Relaxed surfaces of SrCu2Al3 (P6/mmm)

Miller indices refer to the conventional cell with roughly a = 5.5 Å, c = 4.1 Å. A slab's termination, or an adsorbate's site, needn't be the most stable one. Unless it was free, the lattice is the bulk crystal's, which may come from another functional.

A (10-10) slab (6 Al, 4 Cu and 2 Sr atoms), relaxed in RPBE with the first 6 atoms held:
12
Lattice="4.1635 0 0 0 5.5985 0 0 0 23.4808" pbc="T T F"
Cu 0 2.799 6.768
Al 2.082 1.377 7.18
Al 2.082 4.221 7.18
Cu 0 0 7.762
Al 2.082 0 9.682
Sr 0 2.799 9.682
Cu 0 0 11.375
Al 2.082 1.382 12.123
Al 2.082 4.217 12.123
Cu 0 2.799 12.885
Al 2.082 2.799 14.466
Sr 0 0 14.633

A (10-10) slab with N added as an adsorbate (12 Al, 8 Cu, 1 N and 4 Sr atoms), relaxed in RPBE with the first 12 atoms held:
25
Lattice="4.1635 5.5985 0 -4.1635 5.5985 0 0 0 23.4808" pbc="T T F"
Cu 0 2.799 6.768
Cu 0 8.398 6.768
Al -2.082 4.221 7.18
Al 2.082 4.221 7.18
Al -2.082 6.976 7.18
Al 2.082 6.976 7.18
Cu 0 0 7.762
Cu 0 5.599 7.762
Sr 0 2.799 9.682
Al -2.082 5.599 9.682
Al 2.082 5.599 9.682
Sr 0 8.398 9.682
Cu 0 0.039 11.407
Cu 0 5.56 11.407
Al -2.107 4.225 12.123
Al 2.107 4.225 12.123
Al -2.057 6.972 12.123
Al 2.057 6.972 12.123
Cu 0 2.799 12.705
Cu 0 8.398 12.888
Sr 0 0.069 14.636
Al -1.869 2.799 14.555
Al 1.869 2.799 14.555
Sr 0 5.53 14.636
N 0 2.799 14.849

A (10-10) slab with N added as an adsorbate (12 Al, 8 Cu, 1 N and 4 Sr atoms), relaxed in RPBE with the first 12 atoms held:
25
Lattice="4.1635 5.5985 0 -4.1635 5.5985 0 0 0 23.4808" pbc="T T F"
Sr 0 0 6.383
Sr 0 5.599 6.383
Al -2.082 2.799 6.525
Al 2.082 2.799 6.525
Cu 0 2.799 8.102
Cu 0 8.398 8.102
Al -2.082 4.199 8.874
Al 2.082 4.199 8.874
Al -2.082 6.998 8.874
Al 2.082 6.998 8.874
Cu 0 0 9.682
Cu 0 5.599 9.682
Sr 0.02 2.801 11.296
Al -2.082 5.544 11.313
Al 2.082 5.654 11.314
Sr -0.02 8.4 11.296
Cu 0 0 13.054
Cu 0 5.599 13.054
Al -2.082 4.119 13.764
Al 2.082 7.077 13.763
Al 2.082 4.479 13.905
Al -2.082 6.716 13.907
Cu 0.034 2.8 14.305
Cu -0.034 8.398 14.305
N 2.082 2.798 14.607
